Relaxed structures: C2/m CuAl(001) on Pm-3m RuAl(110)

3 cells of CuAl(001) on 6 of RuAl(110), with [130] along [1-10]; the film is strained by +5.0% and −1.4% in the plane and −1.3% along its normal. The learned potential PET-MAD placed the film on the substrate, for up to three pairs of terminations. DFT then relaxed up to 6 Å on each side of the interface, with the rest of the substrate held and the rest of the film rigid, and the same atoms of each slab alone.

The interface (81 Al, 45 Cu and 36 Ru atoms), relaxed in r2SCAN+rVV10:
162
Lattice="0 8.4249 0 -8.9359 0 0 0 0 40.96" pbc="T T F"
Ru -8.933 2.103 6.688
Ru -5.954 2.103 6.688
Ru -2.975 2.103 6.688
Al -7.444 4.21 6.721
Al -4.465 4.21 6.721
Al -1.486 4.21 6.721
Ru -8.933 6.316 6.688
Ru -5.954 6.316 6.688
Ru -2.975 6.316 6.688
Al -7.444 8.422 6.721
Al -4.465 8.422 6.721
Al -1.486 8.422 6.721
Al -7.445 2.102 8.76
Al -4.466 2.102 8.76
Al -1.487 2.102 8.76
Ru -8.934 4.208 8.794
Ru -5.955 4.208 8.794
Ru -2.977 4.208 8.794
Al -7.445 6.315 8.76
Al -4.466 6.315 8.76
Al -1.487 6.315 8.76
Ru -8.934 8.421 8.794
Ru -5.955 8.421 8.794
Ru -2.977 8.421 8.794
Ru -8.934 2.105 10.863
Ru -5.956 2.105 10.863
Ru -2.977 2.105 10.863
Al -7.445 4.211 10.879
Al -4.467 4.211 10.879
Al -1.488 4.211 10.879
Ru -8.934 6.317 10.863
Ru -5.956 6.317 10.863
Ru -2.977 6.317 10.863
Al -7.445 8.423 10.879
Al -4.467 8.423 10.879
Al -1.488 8.423 10.879
Al -7.452 2.103 12.904
Al -4.459 2.108 12.904
Al -1.488 2.106 12.907
Ru -8.934 4.223 13.008
Ru -5.961 4.224 12.994
Ru -2.972 4.221 13.001
Al -7.45 6.323 12.973
Al -4.46 6.313 12.974
Al -1.489 6.318 12.974
Ru -5.95 8.412 12.996
Ru -2.977 8.414 13.011
Ru -0.004 8.415 13.003
Ru -5.955 2.103 14.947
Ru -2.97 2.088 14.979
Ru -0.007 2.121 14.976
Al -4.465 4.216 15.118
Ru -5.955 6.32 15.088
Ru -2.972 6.319 15.106
Ru -0.003 6.322 15.102
Al -7.444 8.422 15.127
Al -7.445 4.242 15.156
Al -1.486 4.225 15.162
Al -4.466 8.393 15.165
Al -1.49 8.413 15.17
Al -4.5 2.031 16.878
Al -1.491 2.108 16.926
Al -7.413 2.18 16.876
Al -4.459 6.269 17.074
Al -1.487 6.317 17.108
Al -7.454 6.377 17.07
Ru -8.902 0.141 17.343
Ru -5.907 4.144 17.328
Ru -3.009 4.08 17.339
Ru -5.999 0.07 17.368
Ru -2.971 0.033 17.488
Ru 0.001 4.184 17.459
Al -7.262 4.982 19.236
Al -7.863 1.584 19.316
Cu -1.445 2.082 19.302
Al -3.971 2.606 19.297
Al -1.719 4.643 19.32
Al -4.663 7.61 19.28
Al -1.22 7.962 19.318
Cu -4.52 5.052 19.365
Cu -7.402 7.545 19.378
Cu -6.06 3.336 20.526
Cu -3.093 0.623 20.564
Cu -5.867 0.813 20.6
Cu -8.796 3.55 20.609
Cu -0.128 6.174 20.675
Cu -2.859 6.424 20.669
Al -1.439 2.134 21.824
Al -4.439 4.965 21.835
Al -7.389 7.749 21.846
Al -4.436 2.153 22.036
Al -7.372 4.925 22.041
Al -1.476 7.759 22.105
Al -7.402 2.099 22.264
Al -1.468 4.906 22.311
Al -4.441 7.75 22.27
Cu -0.039 0.655 23.518
Cu -3.037 3.46 23.517
Cu -6 6.274 23.505
Cu -2.779 0.918 23.576
Cu -5.75 3.704 23.578
Cu -8.73 6.499 23.55
Al -1.017 2.553 24.821
Al -3.996 5.362 24.821
Al -6.974 8.17 24.821
Al -4.83 1.785 24.892
Cu -7.389 2.17 24.856
Al -7.809 4.593 24.892
Cu -1.432 4.978 24.856
Al -1.851 7.401 24.892
Cu -4.411 7.786 24.856
Cu -0.088 0.624 26.121
Cu -3.066 3.432 26.121
Cu -6.045 6.241 26.121
Cu -2.815 0.868 26.194
Cu -5.793 3.676 26.194
Cu -8.772 6.485 26.194
Al -7.358 2.22 27.407
Al -1.401 5.028 27.407
Al -4.38 7.836 27.407
Al -1.406 2.197 27.625
Al -4.385 5.006 27.625
Al -7.363 7.814 27.625
Al -4.387 2.174 27.84
Al -7.365 4.983 27.84
Al -1.408 7.791 27.84
Cu -5.951 0.718 29.052
Cu -8.679 0.963 29.124
Cu -8.93 3.526 29.052
Cu -2.721 3.771 29.124
Cu -2.972 6.335 29.052
Cu -5.7 6.579 29.124
Al -1.812 1.833 30.435
Cu -4.365 2.234 30.375
Al -6.917 2.627 30.367
Al -4.791 4.641 30.435
Cu -7.343 5.042 30.375
Al -0.959 5.435 30.367
Al -7.77 7.449 30.435
Cu -1.386 7.851 30.375
Al -3.938 8.243 30.367
Cu -5.983 0.698 31.623
Cu -8.699 0.972 31.63
Cu -0.025 3.506 31.623
Cu -2.741 3.78 31.63
Cu -3.004 6.315 31.623
Cu -5.72 6.589 31.63
Al -4.247 2.332 32.92
Al -7.226 5.14 32.92
Al -1.268 7.948 32.92
Al -7.455 2.131 33.283
Al -1.498 4.939 33.283
Al -4.476 7.748 33.283
Al -1.336 2.248 33.362
Al -4.315 5.056 33.362
Al -7.293 7.865 33.362
Cu -2.953 0.766 34.337
Cu -5.932 3.575 34.337
Cu -8.91 6.383 34.337
Cu -5.635 1.05 34.407
Cu -8.614 3.858 34.407
Cu -2.656 6.666 34.407

The strained slab of C2/m CuAl(001) alone (45 Al and 45 Cu atoms), relaxed in r2SCAN+rVV10:
90
Lattice="0 8.4249 0 -8.9359 0 0 0 0 28" pbc="T T F"
Cu -1.503 2.087 6.467
Al -4.006 2.518 6.462
Cu -4.482 4.895 6.467
Al -6.985 5.326 6.462
Cu -7.46 7.703 6.467
Al -1.027 8.135 6.462
Al -7.945 1.654 6.622
Al -1.988 4.462 6.622
Al -4.966 7.271 6.622
Cu -3.142 0.542 7.565
Cu -5.822 0.843 7.643
Cu -6.121 3.35 7.566
Cu -8.8 3.651 7.644
Cu -0.164 6.158 7.565
Cu -2.843 6.46 7.643
Al -1.423 2.166 8.932
Al -4.402 4.975 8.932
Al -7.38 7.783 8.932
Al -4.435 2.145 9.166
Al -7.414 4.954 9.166
Al -1.456 7.762 9.166
Al -7.37 2.151 9.415
Al -1.412 4.96 9.415
Al -4.391 7.768 9.415
Cu -0.033 0.676 10.616
Cu -3.012 3.485 10.616
Cu -5.99 6.293 10.616
Cu -2.745 0.934 10.664
Cu -5.724 3.743 10.663
Cu -8.703 6.551 10.664
Cu -7.375 2.193 11.947
Al -1.003 2.577 11.912
Cu -1.418 5.002 11.947
Al -3.982 5.385 11.912
Cu -4.396 7.81 11.947
Al -6.96 8.194 11.912
Al -4.816 1.808 11.983
Al -7.794 4.617 11.983
Al -1.837 7.425 11.983
Cu -0.074 0.648 13.213
Cu -3.052 3.456 13.213
Cu -6.031 6.264 13.213
Cu -2.8 0.892 13.285
Cu -5.779 3.7 13.285
Cu -8.758 6.508 13.285
Al -7.344 2.243 14.498
Al -1.387 5.051 14.498
Al -4.365 7.86 14.498
Al -1.392 2.221 14.716
Al -4.37 5.029 14.716
Al -7.349 7.837 14.716
Al -4.372 2.198 14.931
Al -7.351 5.006 14.931
Al -1.394 7.814 14.931
Cu -5.937 0.741 16.143
Cu -8.915 3.55 16.143
Cu -2.958 6.358 16.143
Cu -8.665 0.986 16.216
Cu -2.707 3.794 16.216
Cu -5.686 6.603 16.216
Al -1.798 1.856 17.527
Cu -4.35 2.258 17.466
Al -6.902 2.65 17.459
Al -4.777 4.664 17.527
Cu -7.329 5.066 17.466
Al -0.945 5.459 17.459
Al -7.756 7.473 17.527
Cu -1.372 7.874 17.466
Al -3.924 8.267 17.459
Cu -5.969 0.722 18.715
Cu -8.684 0.995 18.721
Cu -0.011 3.53 18.715
Cu -2.727 3.804 18.721
Cu -2.99 6.338 18.715
Cu -5.706 6.612 18.721
Al -4.233 2.355 20.011
Al -7.211 5.163 20.011
Al -1.254 7.972 20.011
Al -7.441 2.155 20.374
Al -1.484 4.963 20.374
Al -4.462 7.771 20.374
Al -1.322 2.272 20.453
Al -4.301 5.08 20.453
Al -7.279 7.888 20.453
Cu -2.939 0.79 21.428
Cu -5.917 3.598 21.428
Cu -8.896 6.407 21.428
Cu -5.621 1.073 21.499
Cu -8.599 3.882 21.499
Cu -2.642 6.69 21.499

The interface (81 Al, 45 Cu and 36 Ru atoms), relaxed in r2SCAN+rVV10:
162
Lattice="0 8.4249 0 -8.9359 0 0 0 0 40.32" pbc="T T F"
Ru -8.933 2.103 6.528
Ru -5.954 2.103 6.528
Ru -2.975 2.103 6.528
Ru -8.933 6.316 6.528
Ru -5.954 6.316 6.528
Ru -2.975 6.316 6.528
Al -7.444 4.21 6.562
Al -4.465 4.21 6.562
Al -1.486 4.21 6.562
Al -7.444 8.422 6.562
Al -4.465 8.422 6.562
Al -1.486 8.422 6.562
Al -7.445 2.102 8.6
Al -4.466 2.102 8.6
Al -1.487 2.102 8.6
Ru -8.934 4.208 8.634
Ru -5.955 4.208 8.634
Ru -2.977 4.208 8.634
Al -7.445 6.315 8.6
Al -4.466 6.315 8.6
Al -1.487 6.315 8.6
Ru -8.934 8.421 8.634
Ru -5.955 8.421 8.634
Ru -2.977 8.421 8.634
Ru -8.934 2.105 10.703
Ru -5.956 2.105 10.703
Ru -2.977 2.105 10.703
Al -7.445 4.211 10.719
Al -4.467 4.211 10.719
Al -1.488 4.211 10.719
Ru -8.934 6.317 10.703
Ru -5.956 6.317 10.703
Ru -2.977 6.317 10.703
Al -7.445 8.423 10.719
Al -4.467 8.423 10.719
Al -1.488 8.423 10.719
Ru -8.921 0.008 12.818
Ru -2.994 0.012 12.806
Al -7.434 2.104 12.831
Al -4.487 2.111 12.828
Al -1.484 2.099 12.817
Ru -5.965 4.207 12.825
Ru -2.961 4.199 12.82
Ru -0.004 4.2 12.842
Al -7.452 6.316 12.774
Al -4.453 6.311 12.771
Al -1.48 6.325 12.779
Ru -5.952 8.423 12.836
Ru -5.944 6.318 14.833
Al -1.503 0.006 14.857
Ru -8.935 2.114 14.946
Ru -2.99 2.119 14.921
Al -4.47 4.203 14.901
Ru -8.927 6.302 14.868
Ru -2.96 6.322 14.853
Al -7.423 0.01 14.962
Al -4.487 0.02 14.964
Ru -5.968 2.093 14.983
Al -7.463 4.189 14.98
Al -1.473 4.213 14.99
Al -7.355 6.281 16.773
Al -4.452 6.392 16.804
Al -1.496 2.174 16.944
Al -1.445 6.285 16.94
Al -7.491 2.131 17.028
Al -4.428 2.062 17.014
Ru -5.925 4.209 17.047
Ru -2.923 8.382 17.013
Ru -0.078 8.373 16.951
Ru -3.048 4.309 17.052
Ru -5.978 0.006 17.452
Ru -8.934 4.264 17.486
Cu -8.19 6.643 18.855
Cu -1.669 0.758 19.011
Cu -5.423 6.069 18.962
Cu -7.995 0.593 19.057
Cu -2.078 3.472 19.122
Cu -4.539 3.735 19.144
Al -4.088 8.268 19.192
Al -7.046 4.321 19.257
Al -3.015 5.764 19.348
Al -5.953 1.813 19.516
Al -0.084 2.486 19.844
Al -0.457 5.091 20.05
Al -6.522 7.599 20.309
Al -3.22 2.039 20.573
Al -0.465 7.862 20.632
Cu -4.515 6.61 21.39
Cu -4.949 0.688 21.604
Cu -7.534 1.074 21.599
Cu -7.855 3.592 21.63
Cu -1.989 6.226 21.613
Cu -1.642 3.724 21.676
Al -5.8 2.686 22.81
Al -3.686 4.718 22.832
Al -2.871 8.23 22.751
Al -0.647 1.898 22.914
Cu -6.209 5.107 22.868
Al -8.786 5.487 22.866
Cu -3.253 2.249 22.996
Al -6.612 7.528 22.99
Cu -0.293 7.9 23.019
Cu -4.883 0.75 24.177
Cu -7.61 0.994 24.25
Cu -7.861 3.558 24.177
Cu -1.652 3.802 24.25
Cu -1.904 6.366 24.177
Cu -4.631 6.61 24.25
Al -3.217 2.345 25.463
Al -6.196 5.154 25.463
Al -0.238 7.962 25.463
Al -6.201 2.323 25.681
Al -0.243 5.131 25.681
Al -3.222 7.94 25.681
Al -0.245 2.3 25.896
Al -3.224 5.108 25.896
Al -6.203 7.917 25.896
Cu -1.81 0.844 27.108
Cu -4.788 3.652 27.108
Cu -7.767 6.46 27.108
Cu -4.538 1.088 27.181
Cu -7.516 3.897 27.181
Cu -1.559 6.705 27.181
Cu -0.213 2.349 28.447
Al -2.777 2.732 28.413
Cu -3.192 5.157 28.447
Al -5.756 5.54 28.413
Cu -6.171 7.965 28.447
Al -8.734 8.349 28.413
Al -6.59 1.964 28.483
Al -0.632 4.772 28.483
Al -3.611 7.58 28.483
Cu -1.85 0.798 29.715
Cu -4.829 3.606 29.715
Cu -7.808 6.415 29.715
Cu -4.577 1.069 29.762
Cu -7.555 3.877 29.762
Cu -1.598 6.685 29.762
Al -0.218 2.401 30.938
Al -3.197 5.21 30.938
Al -6.175 8.018 30.938
Al -3.149 2.405 31.185
Al -6.128 5.213 31.185
Al -0.171 8.021 31.185
Al -6.162 2.377 31.419
Al -0.204 5.185 31.419
Al -3.183 7.994 31.419
Cu -7.745 0.896 32.708
Cu -1.787 3.704 32.708
Cu -4.766 6.513 32.708
Cu -1.466 1.218 32.761
Cu -4.445 4.026 32.761
Cu -7.423 6.834 32.761
Al -5.607 0.111 33.709
Al -8.586 2.919 33.709
Al -2.629 5.728 33.709
Al -3.586 2.049 33.895
Cu -6.099 2.481 33.874
Al -6.565 4.857 33.895
Cu -0.142 5.289 33.874
Al -0.608 7.665 33.895
Cu -3.121 8.098 33.874

The strained slab of C2/m CuAl(001) alone (45 Al and 45 Cu atoms), relaxed in r2SCAN+rVV10:
90
Lattice="0 8.4249 0 -8.9359 0 0 0 0 28.8" pbc="T T F"
Cu -7.903 0.706 6.851
Cu -1.615 1.014 6.908
Cu -1.945 3.514 6.851
Cu -4.594 3.823 6.908
Cu -4.924 6.323 6.851
Cu -7.573 6.631 6.908
Al -6.229 2.329 7.879
Al -0.272 5.138 7.879
Al -3.251 7.946 7.879
Al -0.08 2.472 7.951
Al -3.059 5.28 7.951
Al -6.037 8.088 7.951
Al -3.339 2.225 8.305
Al -6.317 5.034 8.305
Al -0.36 7.842 8.305
Cu -4.828 0.805 9.648
Cu -7.539 1.053 9.637
Cu -7.806 3.614 9.648
Cu -1.582 3.861 9.637
Cu -1.849 6.422 9.648
Cu -4.56 6.67 9.637
Al -0.64 1.955 10.89
Cu -3.204 2.34 10.906
Al -5.772 2.721 10.859
Al -3.618 4.763 10.89
Cu -6.183 5.149 10.906
Al -8.751 5.53 10.859
Al -6.597 7.571 10.89
Cu -0.225 7.957 10.906
Al -2.793 8.338 10.859
Cu -4.851 0.791 12.183
Cu -7.829 3.599 12.183
Cu -1.872 6.407 12.183
Cu -7.578 1.035 12.255
Cu -1.62 3.843 12.255
Cu -4.599 6.651 12.255
Al -3.185 2.386 13.468
Al -6.164 5.194 13.468
Al -0.207 8.003 13.468
Al -6.169 2.364 13.686
Al -0.212 5.172 13.686
Al -3.19 7.981 13.686
Al -0.214 2.341 13.901
Al -3.192 5.149 13.901
Al -6.171 7.958 13.901
Cu -1.778 0.885 15.114
Cu -4.757 3.693 15.114
Cu -7.735 6.501 15.114
Cu -4.506 1.129 15.186
Cu -7.484 3.938 15.186
Cu -1.527 6.746 15.186
Al -2.745 2.773 16.418
Al -5.724 5.581 16.418
Al -8.702 8.39 16.418
Al -6.558 2.005 16.488
Cu -0.181 2.389 16.453
Al -0.601 4.813 16.488
Cu -3.16 5.198 16.453
Al -3.579 7.621 16.488
Cu -6.139 8.006 16.453
Cu -1.819 0.839 17.721
Cu -4.797 3.647 17.721
Cu -7.776 6.456 17.721
Cu -4.545 1.11 17.767
Cu -7.523 3.918 17.767
Cu -1.566 6.726 17.767
Al -0.186 2.442 18.943
Al -3.165 5.25 18.943
Al -6.143 8.059 18.943
Al -3.117 2.446 19.191
Al -6.096 5.254 19.191
Al -0.139 8.062 19.191
Al -6.13 2.418 19.424
Al -0.172 5.226 19.424
Al -3.151 8.035 19.424
Cu -7.713 0.937 20.713
Cu -1.756 3.745 20.713
Cu -4.734 6.554 20.713
Cu -1.434 1.259 20.767
Cu -4.413 4.067 20.767
Cu -7.392 6.875 20.767
Al -5.575 0.152 21.714
Al -8.554 2.96 21.714
Al -2.597 5.769 21.714
Al -3.555 2.09 21.901
Cu -6.068 2.522 21.879
Al -6.533 4.898 21.901
Cu -0.11 5.33 21.879
Al -0.576 7.706 21.901
Cu -3.089 8.139 21.879

The interface (81 Al, 45 Cu and 36 Ru atoms), relaxed in r2SCAN+rVV10:
162
Lattice="0 8.4249 0 -8.9359 0 0 0 0 40.96" pbc="T T F"
Ru -8.933 2.103 6.814
Ru -5.954 2.103 6.814
Ru -2.975 2.103 6.814
Al -7.444 4.21 6.847
Al -4.465 4.21 6.847
Al -1.486 4.21 6.847
Ru -8.933 6.316 6.814
Ru -5.954 6.316 6.814
Ru -2.975 6.316 6.814
Al -7.444 8.422 6.847
Al -4.465 8.422 6.847
Al -1.486 8.422 6.847
Al -7.445 2.102 8.886
Al -4.466 2.102 8.886
Al -1.487 2.102 8.886
Ru -8.934 4.208 8.919
Ru -5.955 4.208 8.919
Ru -2.977 4.208 8.919
Al -7.445 6.315 8.886
Al -4.466 6.315 8.886
Al -1.487 6.315 8.886
Ru -8.934 8.421 8.919
Ru -5.955 8.421 8.919
Ru -2.977 8.421 8.919
Ru -8.934 2.105 10.989
Ru -5.956 2.105 10.989
Ru -2.977 2.105 10.989
Al -7.445 4.211 11.005
Al -4.467 4.211 11.005
Al -1.488 4.211 11.005
Ru -8.934 6.317 10.989
Ru -5.956 6.317 10.989
Ru -2.977 6.317 10.989
Al -7.445 8.423 11.005
Al -4.467 8.423 11.005
Al -1.488 8.423 11.005
Ru -0.007 0.001 13.106
Al -7.421 2.102 13.054
Al -4.46 2.114 13.055
Al -1.504 2.108 13.058
Ru -8.925 4.212 13.123
Ru -5.963 4.227 13.12
Ru -2.973 4.219 13.127
Al -7.454 6.326 13.095
Al -4.459 6.313 13.101
Al -1.48 6.315 13.1
Ru -5.931 8.418 13.102
Ru -2.979 8.416 13.121
Ru -8.921 2.113 15.099
Ru -5.92 2.127 15.143
Al -7.414 0.007 15.15
Ru -2.994 2.107 15.153
Al -4.495 4.228 15.25
Ru -8.932 6.323 15.223
Ru -5.964 6.333 15.201
Ru -2.963 6.307 15.218
Al -1.524 8.41 15.238
Al -7.448 4.24 15.277
Al -1.457 4.222 15.26
Al -4.436 8.424 15.264
Al -1.458 2.057 17.039
Al -7.402 2.19 17.064
Ru -8.858 0.045 17.241
Al -4.462 6.356 17.164
Ru -6.006 0.088 17.325
Al -4.451 2.101 17.271
Ru -2.995 4.152 17.333
Al -7.453 6.275 17.284
Al -1.462 6.354 17.28
Ru -5.957 4.219 17.455
Ru -2.952 0.028 17.582
Ru -0.039 4.15 17.553
Cu -8.141 1.894 19.262
Cu -1.617 2.538 19.276
Cu -1.819 4.935 19.337
Cu -4.387 5.161 19.28
Cu -4.853 7.561 19.299
Cu -7.498 7.947 19.308
Al -1.035 0.143 19.401
Al -5.768 1.242 19.957
Al -8.621 4.048 20.192
Cu -3.234 0.838 20.301
Cu -6.136 3.601 20.288
Al -6.556 5.983 20.3
Al -3.631 3.208 20.377
Cu -0.172 6.457 20.428
Al -2.779 6.841 20.378
Cu -7.679 2.133 21.655
Cu -1.486 2.318 21.674
Cu -4.513 5.174 21.724
Cu -4.769 7.756 21.712
Cu -7.469 7.955 21.723
Cu -1.747 4.95 21.76
Al -3.062 0.879 22.859
Al -6.082 3.71 22.871
Al -0.084 6.53 22.948
Al -6.056 0.917 23.088
Al -0.08 3.683 23.091
Al -3.102 6.496 23.166
Al -0.131 0.867 23.299
Al -3.085 3.638 23.347
Al -6.091 6.482 23.36
Cu -4.655 2.214 24.562
Cu -7.383 2.459 24.635
Cu -7.634 5.023 24.562
Cu -1.426 5.267 24.635
Cu -1.677 7.831 24.562
Cu -4.404 8.076 24.635
Al -6.456 0.526 25.937
Cu -0.08 0.911 25.901
Al -2.644 1.295 25.867
Al -0.499 3.334 25.937
Cu -3.059 3.719 25.901
Al -5.622 4.103 25.867
Al -3.478 6.143 25.937
Cu -6.037 6.528 25.901
Al -8.601 6.911 25.867
Cu -4.693 2.174 27.167
Cu -7.42 2.418 27.239
Cu -7.672 4.982 27.167
Cu -1.463 5.226 27.239
Cu -1.714 7.79 27.167
Cu -4.441 8.034 27.239
Al -0.049 0.961 28.452
Al -3.027 3.769 28.452
Al -6.006 6.577 28.452
Al -3.033 0.939 28.67
Al -6.011 3.747 28.67
Al -0.054 6.555 28.67
Al -6.013 0.916 28.886
Al -0.056 3.724 28.886
Al -3.034 6.532 28.886
Cu -1.629 2.268 30.097
Cu -4.352 2.532 30.124
Cu -4.607 5.076 30.097
Cu -7.33 5.341 30.124
Cu -7.586 7.884 30.097
Cu -1.373 8.149 30.124
Al -3.428 0.608 31.443
Cu -5.983 0.995 31.381
Al -8.541 1.371 31.395
Al -6.407 3.416 31.443
Cu -0.025 3.804 31.381
Al -2.584 4.179 31.395
Al -0.449 6.224 31.443
Cu -3.004 6.612 31.381
Al -5.562 6.987 31.395
Cu -1.636 2.251 32.706
Cu -4.386 2.528 32.746
Cu -4.615 5.059 32.706
Cu -7.364 5.337 32.746
Cu -7.594 7.868 32.706
Cu -1.407 8.145 32.746
Al -5.995 0.984 33.931
Al -0.038 3.792 33.931
Al -3.017 6.6 33.931
Al -8.852 1.062 34.246
Al -2.894 3.871 34.246
Al -5.873 6.679 34.246
Al -3.118 0.919 34.263
Al -6.096 3.728 34.263
Al -0.139 6.536 34.263

The strained slab of C2/m CuAl(001) alone (45 Al and 45 Cu atoms), relaxed in r2SCAN+rVV10:
90
Lattice="0 8.4249 0 -8.9359 0 0 0 0 28" pbc="T T F"
Cu -7.793 2.053 6.444
Cu -1.836 4.862 6.444
Cu -4.814 7.67 6.444
Cu -1.316 2.517 6.464
Cu -4.295 5.325 6.464
Cu -7.273 8.134 6.464
Al -5.593 1.313 7.426
Al -8.572 4.121 7.426
Al -2.615 6.929 7.426
Al -0.521 0.472 7.475
Al -3.499 3.281 7.475
Al -6.478 6.089 7.475
Cu -3.07 0.882 7.608
Cu -6.049 3.69 7.607
Cu -0.091 6.498 7.608
Cu -7.661 2.183 8.919
Cu -1.482 2.389 8.944
Cu -1.704 4.991 8.92
Cu -4.461 5.197 8.944
Cu -4.683 7.799 8.92
Cu -7.44 8.005 8.944
Al -3.037 0.945 10.144
Al -6.016 3.753 10.144
Al -0.059 6.562 10.144
Al -6.005 0.943 10.323
Al -0.048 3.751 10.323
Al -3.027 6.559 10.323
Al -0.09 0.908 10.548
Al -3.069 3.716 10.548
Al -6.048 6.524 10.548
Cu -4.616 2.259 11.791
Cu -7.595 5.067 11.791
Cu -1.637 7.875 11.791
Cu -7.343 2.503 11.863
Cu -1.386 5.311 11.863
Cu -4.365 8.12 11.863
Cu -0.041 0.955 13.13
Al -2.604 1.339 13.095
Cu -3.019 3.763 13.13
Al -5.583 4.147 13.095
Cu -5.998 6.572 13.13
Al -8.562 6.955 13.095
Al -6.417 0.57 13.166
Al -0.46 3.378 13.166
Al -3.438 6.187 13.166
Cu -4.654 2.218 14.395
Cu -7.632 5.026 14.395
Cu -1.675 7.834 14.395
Cu -7.38 2.462 14.468
Cu -1.423 5.27 14.468
Cu -4.402 8.078 14.468
Al -0.009 1.005 15.681
Al -2.988 3.813 15.681
Al -5.967 6.622 15.681
Al -2.993 0.983 15.899
Al -5.972 3.791 15.899
Al -0.015 6.599 15.899
Al -5.974 0.96 16.114
Al -0.017 3.768 16.114
Al -2.995 6.576 16.114
Cu -1.589 2.312 17.325
Cu -4.568 5.12 17.325
Cu -7.546 7.928 17.325
Cu -4.312 2.576 17.352
Cu -7.291 5.385 17.352
Cu -1.334 8.193 17.352
Cu -5.943 1.04 18.61
Al -8.501 1.415 18.623
Cu -8.922 3.848 18.61
Al -2.544 4.223 18.623
Cu -2.965 6.656 18.61
Al -5.523 7.031 18.623
Al -3.389 0.652 18.671
Al -6.367 3.46 18.671
Al -0.41 6.269 18.671
Cu -1.597 2.295 19.935
Cu -4.576 5.103 19.935
Cu -7.554 7.912 19.935
Cu -4.346 2.572 19.975
Cu -7.325 5.381 19.975
Cu -1.367 8.189 19.975
Al -5.956 1.028 21.159
Al -8.934 3.836 21.159
Al -2.977 6.644 21.159
Al -3.078 0.963 21.491
Al -8.812 1.107 21.474
Al -6.057 3.772 21.491
Al -2.855 3.915 21.474
Al -0.1 6.58 21.491
Al -5.833 6.723 21.474
